Relaxed structures: amorphous Ge35Se45Te20

A learned potential made each cell by melting and quenching, and DFT then relaxed it at 0 K.

A cell of the glass, with its volume free (Ge35Se45Te20), relaxed in r2SCAN+rVV10:
100
Lattice="14.5355 0 0 0 14.5355 0 0 0 14.5355" pbc="T T T"
Se 2.846 2.1 0.052
Se 5.639 7.833 0.139
Ge 0.568 6.252 0.193
Ge 4.533 12.858 0.541
Te 9.317 0.056 0.633
Ge 6.85 1.062 0.569
Ge 1.49 11.802 0.699
Ge 8.72 4.001 0.947
Se 13.064 6.899 1.186
Ge 13.226 9.285 1.399
Se 8.894 6.321 1.563
Se 6.386 11.885 1.739
Se 12.237 13.002 1.686
Ge 1.867 3.371 1.811
Se 2.22 5.718 1.798
Se 2.694 13.479 1.934
Te 13.899 2.672 2.132
Se 0.788 10.063 2.234
Se 5.6 1.085 2.618
Se 5.482 5.046 2.795
Ge 6.523 7.388 2.839
Se 11.463 9.253 3.032
Ge 9.663 0.884 3.059
Ge 9.993 11.607 3.154
Te 8.695 3.228 3.416
Ge 6.456 13.584 3.454
Se 2.771 2.494 3.825
Ge 12.691 13.622 3.845
Se 4.513 9.445 4.087
Ge 0.594 1.602 4.239
Se 11.661 1.207 4.314
Se 8.29 10.024 4.346
Se 0.488 13.722 4.33
Se 8.621 13.811 4.472
Ge 13.153 4.242 4.72
Se 14.184 6.48 5.005
Ge 12.894 9.975 5.003
Ge 5.377 5.001 5.119
Se 11.489 12.102 5.3
Se 5.224 12.846 5.326
Ge 6.285 10.676 5.352
Se 10.936 4.894 5.59
Se 3.2 5.879 5.755
Se 6.719 6.932 5.754
Ge 4.497 7.845 5.818
Se 5.872 3.123 6.409
Ge 12.313 6.585 6.403
Se 11.116 8.709 6.427
Te 14.272 2.449 6.523
Te 2.497 0.908 7.13
Te 2.272 12.7 7.447
Se 3.757 9.15 7.662
Te 6.63 10.264 8.008
Se 9.165 10.983 8.02
Te 7.452 14.442 7.961
Ge 4.243 4.035 8.179
Se 13.941 10.311 8.366
Se 8.928 3.803 8.513
Ge 4.778 0.295 8.643
Se 12.799 6.464 8.722
Ge 12.174 8.776 8.663
Se 11.121 14.224 8.79
Se 5.691 5.909 8.986
Ge 3.945 7.406 9.307
Ge 9.189 12.965 9.352
Ge 7.791 1.981 9.573
Se 14.446 13.916 9.573
Se 1.804 6.469 9.794
Te 3.567 12.746 9.944
Te 12.885 2.999 10.094
Te 5.288 2.376 10.297
Ge 13.189 11.713 10.282
Ge 10.397 3.6 10.404
Te 10.406 9.081 10.537
Ge 12.565 0.444 10.623
Te 1.913 2.241 10.611
Se 4.191 8.689 11.288
Te 6.687 10.751 11.4
Ge 1.573 14.063 11.499
Se 0.688 11.164 11.649
Te 9.26 1.649 11.724
Te 8.657 12.665 11.851
Te 7.849 6.113 12.004
Ge 2.665 6.994 11.965
Ge 10.325 5.376 12.116
Te 11.875 7.458 12.232
Ge 2.144 3.518 12.825
Se 3.859 5.18 12.869
Te 12.663 14.285 13.186
Se 14.519 4.458 13.286
Se 1.217 8.116 13.43
Se 5.507 14.389 13.513
Ge 14.135 12.043 13.565
Se 3.396 11.175 13.848
Se 12.482 10.341 13.956
Te 10.947 3.75 14.142
Ge 6.546 10.188 14.139
Ge 7.936 7.427 14.208
Se 6.747 3.316 14.325
Se 8.942 9.53 14.385

A cell of the glass, with its volume free (Ge35Se45Te20), relaxed in r2SCAN+rVV10:
100
Lattice="14.5785 0 0 0 14.5785 0 0 0 14.5785" pbc="T T T"
Se 9.445 2.183 0.209
Ge 11.271 3.685 0.159
Se 1.102 14.303 0.377
Se 4.712 1.993 0.553
Se 10.332 5.833 0.803
Ge 3.519 14.534 0.844
Te 3.655 5.888 0.882
Ge 0.133 3.529 1.299
Se 14.461 5.855 1.324
Ge 1.023 12.009 1.369
Se 12.623 2.5 1.695
Ge 7.615 4.712 1.932
Te 7.886 13.743 1.861
Te 4.561 10.176 2.138
Te 13.444 10.927 2.289
Te 7.152 7.42 2.372
Te 10.62 13.972 2.528
Se 1.555 2.676 2.989
Ge 2.882 11.867 3.001
Te 5.132 4.152 3.141
Se 3.814 14.076 3.134
Se 9.988 10.323 3.31
Te 13.903 6.049 3.818
Se 13.597 14.148 4.193
Ge 5.654 6.428 4.273
Ge 7.491 13.783 4.437
Te 3.539 7.996 4.569
Ge 8.492 8.683 4.595
Ge 14.061 11.832 4.641
Se 8.933 3.508 4.716
Ge 0.617 3.949 4.762
Se 10.431 7.158 4.772
Se 6.424 11.679 4.862
Te 1.899 11.166 5.286
Se 6.194 0.889 5.395
Ge 10.375 11.258 5.404
Te 9.936 13.896 5.461
Se 13.317 2.903 5.804
Ge 9.202 5.525 5.889
Ge 14.094 0.718 6.251
Se 14.527 7.279 6.449
Ge 7.302 2.798 6.522
Te 2.517 4.131 6.541
Ge 2.319 6.736 6.511
Te 12.666 10.796 6.514
Te 6.857 6.492 6.592
Te 2.087 0.365 6.685
Se 9.175 10.105 7.142
Ge 7.079 11.281 7.097
Se 10.542 5.377 7.897
Se 5.319 9.92 7.878
Se 12.762 0.052 8.111
Se 9.048 1.649 8.113
Se 7.632 13.109 8.537
Se 1.737 13.207 8.516
Te 4.669 1.679 8.748
Ge 0.262 7.324 8.805
Se 2.618 7.575 8.763
Ge 9.457 3.678 9.13
Ge 0.027 14.459 9.606
Se 7.351 4.717 9.744
Se 13.532 9.053 9.782
Te 5.483 13.314 9.865
Se 0.764 2.037 10.143
Ge 5.616 10.698 10.123
Se 14.056 5.499 10.158
Se 7.66 9.335 10.489
Ge 6.011 2.911 10.556
Se 5.33 6.75 10.659
Ge 2.964 1.242 10.955
Se 11.002 11.206 11.047
Ge 12.769 7.239 11.103
Se 3.468 10.137 11.089
Se 10.868 0.59 11.238
Se 10.27 6.698 11.266
Te 3.693 3.86 11.524
Ge 10.193 4.114 11.502
Se 13.989 13.111 11.487
Se 7.271 1.515 11.962
Ge 9.008 10.45 12.079
Ge 7.232 7.015 12.248
Ge 4.157 8.085 12.182
Ge 10.359 13.157 12.29
Se 12.312 3.839 12.595
Ge 1.884 13.148 12.673
Ge 12.901 0.537 12.778
Se 8.105 12.527 12.772
Ge 8.329 3.359 13.052
Te 2.106 7.038 13.304
Se 13.049 7.908 13.35
Ge 10.756 7.372 13.604
Se 5.91 8.58 13.693
Se 1.056 2.969 13.766
Se 4.609 13.187 13.839
Se 6.718 4.846 13.931
Se 1.437 10.884 13.897
Ge 4.057 10.73 14.108
Ge 3.33 3.675 14.156
Se 9.364 9.216 14.151
Te 11.813 13.086 14.438

A cell of the glass, with its volume free (Ge35Se45Te20), relaxed in r2SCAN+rVV10:
100
Lattice="14.6421 0 0 0 14.6421 0 0 0 14.6421" pbc="T T T"
Te 8.068 0.426 0.033
Ge 14.266 8.354 0.483
Ge 13.123 1.244 0.711
Se 10.604 5.518 0.764
Se 1.395 6.774 0.816
Ge 10.514 8.119 0.824
Se 0.321 10.602 0.918
Se 11.056 11.253 0.964
Ge 5.134 5.43 1.508
Se 14.518 2.908 1.639
Ge 4.437 1.928 1.676
Te 7.473 4.402 2.024
Ge 6.974 1.796 2.054
Ge 7.108 8.712 2.061
Se 6.086 10.862 2.058
Se 11.477 0.419 2.155
Ge 12.952 10.508 2.189
Se 3.517 3.967 2.457
Se 12.89 8.085 2.455
Ge 7.55 12.709 2.634
Te 2.746 0.205 2.656
Te 4.902 7.577 2.867
Ge 9.599 11.206 2.891
Te 9.303 8.595 3.508
Se 8.587 1.143 3.738
Se 12.246 4.574 3.917
Ge 12.91 0.761 4.067
Ge 14.189 3.006 4.068
Ge 4.202 12.295 4.338
Ge 12.952 11.579 4.395
Se 14.386 13.454 4.396
Se 3.152 10.013 4.807
Se 10.687 12.095 4.824
Se 5.386 2.085 5.145
Se 6.771 12.72 5.137
Ge 3.307 0.843 5.184
Ge 7.08 0.454 5.443
Se 13.764 9.689 5.639
Se 11.338 0.583 5.854
Se 9.27 3.976 5.968
Se 4.026 6.202 5.966
Te 6.52 9.434 6.133
Ge 11.632 4.398 6.153
Ge 4.086 8.577 6.409
Se 3.41 13.512 6.39
Te 2.039 2.742 6.467
Se 0.512 6.167 6.76
Ge 12.387 2.26 7.187
Te 8.1 7.659 7.429
Se 11.479 6.414 7.471
Se 8.085 0.462 7.593
Ge 8.969 2.687 7.939
Ge 2.631 6.306 7.88
Ge 13.636 10.486 7.855
Te 0.175 1.565 8.051
Se 0.866 11.924 8.057
Te 11.716 12.226 8.169
Ge 13.603 6.662 8.445
Se 3.058 8.535 8.559
Te 7.308 4.377 9.008
Te 7.591 11.405 8.977
Se 10.988 2.274 9.146
Se 13.718 8.797 9.513
Te 3.109 4.491 9.669
Ge 7.904 8.841 9.746
Ge 10.128 11.326 9.942
Ge 0.606 12.922 10.175
Se 2.643 14.177 10.241
Se 13.722 5.248 10.349
Se 13.26 14.206 10.513
Se 4.424 10.983 10.595
Se 10.058 9.108 10.809
Se 6.279 14.519 11.126
Ge 1.287 5.48 11.242
Te 6.208 7.582 11.257
Se 6.816 3.554 11.383
Ge 7.559 12.53 11.398
Te 10.159 5.65 11.516
Se 9.877 13.083 11.544
Se 1.853 7.758 11.726
Ge 3.119 12.507 11.876
Se 1.367 2.001 11.957
Se 0.941 11.559 12.094
Te 9.195 3.117 12.296
Ge 14.038 0.75 12.441
Ge 5.391 9.774 12.393
Te 12.658 8.265 13.127
Se 7.295 11.018 13.172
Se 12.203 2.047 13.259
Ge 5.803 0.157 13.432
Te 1.038 4.087 13.41
Ge 12.21 5.499 13.38
Te 4.569 2.374 13.756
Se 4.726 5.808 13.757
Ge 2.967 7.412 13.778
Ge 8.502 5.516 14.013
Se 3.85 9.56 14.223
Te 4.004 13.075 14.238
Se 14.353 14.065 14.385
Se 7.848 8.112 14.556

A cell of the glass, with its volume free (Ge35Se45Te20), relaxed in r2SCAN+rVV10:
100
Lattice="14.5411 0 0 0 14.5411 0 0 0 14.5411" pbc="T T T"
Ge 2.764 5.838 0.127
Ge 10.62 10.77 0.087
Ge 4.305 13.985 0.132
Se 14.097 1.212 0.284
Se 10.341 8.51 0.792
Ge 6.481 11.539 0.943
Te 0.38 9.115 1.03
Te 6.247 8.902 1.146
Ge 6.127 0.555 1.572
Se 2.314 13.099 1.564
Te 9.423 2.366 1.709
Te 5.401 5.59 1.736
Te 12.384 11.854 1.701
Te 1.029 5.139 2.084
Te 11.841 3.544 2.321
Se 10.977 13.973 2.259
Ge 8.615 8.65 2.421
Te 3.984 2.152 2.454
Se 5.968 12.964 2.827
Ge 0.627 7.553 3.072
Ge 2.317 0.336 3.248
Se 0.203 1.392 3.402
Se 9.025 10.657 3.645
Ge 7.103 4.984 3.735
Ge 3.396 5.553 3.706
Te 9.22 6.531 3.716
Ge 7.859 2.497 3.921
Se 2.65 7.895 4.195
Te 0.168 11.674 4.229
Se 13.169 7.729 4.385
Ge 11.695 2.247 4.564
Se 5.697 8.882 4.609
Ge 11.506 14.256 4.611
Te 2.866 11.357 4.946
Ge 4.549 2.854 5.152
Se 9.733 3.458 5.342
Ge 7.561 10.108 5.438
Ge 2.862 13.898 5.447
Se 9.167 14.012 5.351
Ge 0.621 2.026 5.678
Ge 13.687 9.669 5.658
Se 5.897 5.34 5.88
Se 2.307 3.648 6.018
Te 5.011 0.461 6.249
Se 13.159 3.12 6.287
Se 6.442 12.012 6.276
Ge 13.104 12.905 6.334
Se 11.771 10.702 6.449
Ge 6.182 7.625 6.584
Se 1.125 0.073 6.944
Se 0.935 9.008 7.092
Se 8.259 8.671 7.183
Se 10.136 5.795 7.698
Ge 8.884 14.454 7.65
Te 7.615 2.305 7.891
Ge 10.268 3.348 7.908
Se 4.345 7.921 8.073
Se 3.1 11.934 8.341
Te 7.244 12.625 8.62
Se 10.982 0.156 8.831
Ge 1.225 10.595 8.834
Se 1.248 5.996 8.852
Se 12.721 8.169 9.013
Te 3.75 2.907 9.161
Se 13.892 12.014 9.321
Se 7.064 5.804 9.423
Ge 11.473 6.222 9.569
Se 12.831 4.253 9.668
Ge 5.409 7.374 10.129
Ge 0.128 7.59 10.246
Ge 2.603 4.892 10.418
Ge 7.511 2.071 10.494
Te 3.152 13.228 10.579
Se 14.166 0.984 10.697
Te 10.008 11.104 10.732
Se 1.62 9.344 10.809
Ge 0.565 13.302 10.915
Ge 10.168 13.729 10.879
Te 6.118 9.543 11.229
Se 7.844 14.328 11.192
Ge 8.358 5.575 11.414
Te 5.181 2.466 11.495
Se 9.247 3.336 11.456
Se 10.341 6.855 11.564
Se 3.933 6.344 11.697
Ge 13.77 4.666 11.814
Se 1.409 3.842 12.253
Se 13.913 6.939 12.41
Se 11.719 10.5 12.483
Ge 12.966 1.325 12.723
Se 0.051 12.343 13.043
Se 11.099 14.437 12.973
Se 2.864 0.579 13.071
Se 12.245 3.563 13.222
Ge 7.798 8.63 13.207
Se 7.243 6.174 13.38
Se 4.888 11.913 13.707
Te 8.607 12.352 14.226
Ge 1.072 14.085 14.232
Se 2.522 8.27 14.506

A cell of the glass, with its volume free (Ge35Se45Te20), relaxed in r2SCAN+rVV10:
100
Lattice="14.629 0 0 0 14.629 0 0 0 14.629" pbc="T T T"
Ge 6.327 7.523 0.167
Se 13.406 13.485 0.224
Se 4.878 9.366 0.517
Ge 13.523 4.71 0.661
Te 10.23 6.064 0.701
Ge 13.637 8.7 0.738
Ge 8.004 4.746 1.027
Se 2.81 6.329 1.117
Ge 10.358 2.312 1.181
Se 11.679 10.043 1.257
Se 0.761 3.105 1.438
Se 1.082 9.759 1.473
Te 10.057 14.242 2.062
Se 8.175 2.734 2.238
Se 6.621 6.276 2.166
Se 13.744 6.831 2.352
Se 4.265 3.013 2.506
Ge 2.402 4.446 2.543
Ge 1.393 7.655 2.466
Ge 12.606 13.551 2.456
Ge 4.409 11.88 2.936
Te 12.167 3.726 3.016
Se 5.838 13.935 3.223
Ge 10.408 5.722 3.291
Se 13.675 0.625 3.712
Te 2.414 13.649 3.8
Se 13.107 11.674 3.852
Se 8.181 10.952 4.3
Se 10.619 7.77 4.473
Se 9.462 14.528 4.514
Ge 7.474 13.2 4.699
Se 1.89 7.593 4.771
Ge 0.002 13.28 4.784
Ge 4.166 2.586 4.89
Se 8.93 4.656 4.862
Ge 1.924 5.194 4.876
Se 4.366 10.757 5.147
Se 6.484 2.204 5.296
Se 6.489 7.593 5.45
Ge 6.501 9.954 5.636
Ge 2.354 1.032 5.795
Ge 12.293 3.413 5.894
Se 3.979 4.75 5.946
Te 0.37 3.581 6.21
Ge 10.029 6.257 6.269
Te 13.668 9.37 6.32
Te 12.529 0.51 6.971
Se 12.128 5.528 7.067
Te 11.23 10.464 7.105
Se 7.25 13.465 7.055
Ge 6.102 0.945 7.229
Se 14.521 13.461 7.177
Se 3.808 0.511 7.737
Ge 6.887 7.783 7.775
Te 2.483 9.255 7.76
Te 3.296 11.958 7.854
Se 6.906 10.143 7.989
Se 8.959 6.747 8.326
Ge 14.576 9.837 8.84
Se 7.158 2.289 8.892
Te 1.675 5.829 9.011
Se 5.473 6.596 9.269
Ge 11.616 0.276 9.409
Se 9.705 13.506 9.592
Se 11.074 2.577 9.749
Te 14.026 7.247 9.681
Ge 3.362 7.686 9.681
Te 11.206 9.743 9.746
Se 0.144 2.206 9.784
Te 2.048 12.3 10.302
Ge 2.335 1.136 10.629
Ge 5.726 1.799 10.712
Te 5.626 13.837 10.748
Ge 11.23 12.153 10.796
Se 13.125 13.642 10.763
Se 3.818 3.192 10.865
Se 5.856 10.528 11.408
Ge 3.524 10.868 11.896
Ge 10.408 2.743 12.009
Ge 14.445 2.73 12.02
Se 9.331 4.891 12.024
Te 2.652 8.425 12.106
Te 14.199 10.531 12.568
Se 0.735 4.789 12.724
Ge 6.929 2.095 12.792
Te 13.544 7.861 12.826
Se 9.062 1.009 12.945
Te 5.372 5.948 12.935
Se 10.267 11.936 12.973
Se 1.274 1.159 13.086
Se 12.399 2.406 13.308
Ge 7.369 4.403 13.33
Ge 5.325 13.662 13.332
Ge 6.53 10.374 13.716
Ge 2.409 3.32 13.929
Se 8.246 8.769 14.025
Te 3.148 12.385 14.018
Ge 12.29 11.491 14.108
Se 5.423 1.168 14.381
Se 7.115 12.531 14.444

A cell of the glass, with its volume free (Ge35Se45Te20), relaxed in r2SCAN+rVV10:
100
Lattice="14.4291 0 0 0 14.4291 0 0 0 14.4291" pbc="T T T"
Ge 7.188 12.904 0.067
Se 13.704 0.81 0.208
Te 9.774 9.553 0.376
Se 12.411 4.118 0.454
Se 3.837 8.739 0.674
Se 14.031 8.343 0.94
Se 7.071 7.71 1.067
Te 2.947 1.878 1.234
Ge 0.344 13.311 1.198
Te 12.64 11.849 1.412
Se 8.75 4.513 1.483
Te 5.067 12.394 1.529
Se 8.999 12.939 1.648
Ge 9.067 0.873 1.715
Ge 0.975 6.547 1.688
Se 10.794 7.785 2.026
Ge 13.996 4.539 2.164
Ge 10.88 3.766 2.252
Ge 8.708 6.686 2.439
Ge 5.139 7.805 2.417
Se 6.99 1.639 2.577
Ge 14.147 10.111 2.581
Te 4.861 5.091 2.692
Ge 0.958 2.592 2.865
Se 1.907 10.801 2.9
Se 10.773 1.581 3.189
Ge 1.773 13.316 3.32
Ge 7.151 10.485 3.401
Ge 5.839 14.169 3.383
Se 1.779 7.349 3.804
Se 14.238 0.902 3.927
Te 12.224 5.133 4.042
Se 5.252 9.165 4.336
Ge 2.974 5.445 4.535
Te 4.008 1.143 4.58
Se 13.087 9.366 4.617
Se 11.045 12.879 4.557
Se 8.252 6.522 4.807
Se 6.863 12.533 4.943
Se 1.685 3.535 5.004
Ge 6.254 5.207 5.059
Se 8.922 9.812 5.493
Ge 12.725 11.486 5.614
Se 0.342 12.839 5.569
Ge 9.166 12.154 5.812
Se 6.996 3.267 6.083
Te 12.399 2.513 6.327
Se 4.412 6.142 6.305
Te 1.609 10.823 6.704
Ge 4.74 2.472 6.921
Te 3.651 12.699 7.176
Te 13.943 5.874 7.264
Ge 7.676 8.871 7.508
Ge 5.089 10.445 7.554
Te 10.049 3.394 7.69
Se 9.024 13.041 7.917
Te 10.085 7.716 8.031
Se 0.875 7.854 8.137
Te 12.237 11.031 8.114
Te 12.417 0.455 8.247
Se 5.703 0.545 8.301
Te 1.567 1.367 8.92
Te 7.28 11.298 9.007
Ge 0.273 12.207 8.951
Se 13.551 4.646 9.425
Se 2.819 5.037 9.504
Ge 13.473 8.779 9.465
Ge 10.802 1.905 9.668
Te 7.535 4.237 9.714
Ge 3.889 0.632 9.826
Ge 9.37 6.162 9.941
Se 5.302 7.39 10.056
Te 4.767 9.885 10.237
Se 0.823 10.279 10.468
Se 9.128 0.429 10.581
Ge 2.207 3.136 10.72
Ge 11.581 5.256 10.665
Se 3.406 13.012 10.952
Se 10.953 10.515 11.226
Ge 3.556 6.361 11.309
Se 13.728 13.421 11.363
Se 4.206 2.208 11.609
Se 11.51 3.057 11.633
Se 8.45 7.461 11.741
Se 7.59 3.857 12.233
Ge 1.533 13.847 12.218
Se 1.819 7.651 12.299
Te 12.485 6.963 12.434
Ge 10.426 8.53 12.449
Ge 8.329 1.594 12.486
Se 0.668 3.523 12.482
Ge 13.911 11.132 12.489
Se 7.916 11.36 12.854
Ge 10.306 12.052 13.097
Se 4.285 5.229 13.308
Se 6.436 0.443 13.372
Ge 1.289 1.528 13.626
Se 1.652 12.091 13.86
Se 10.028 1.654 14.125
Ge 2.752 6.781 14.312
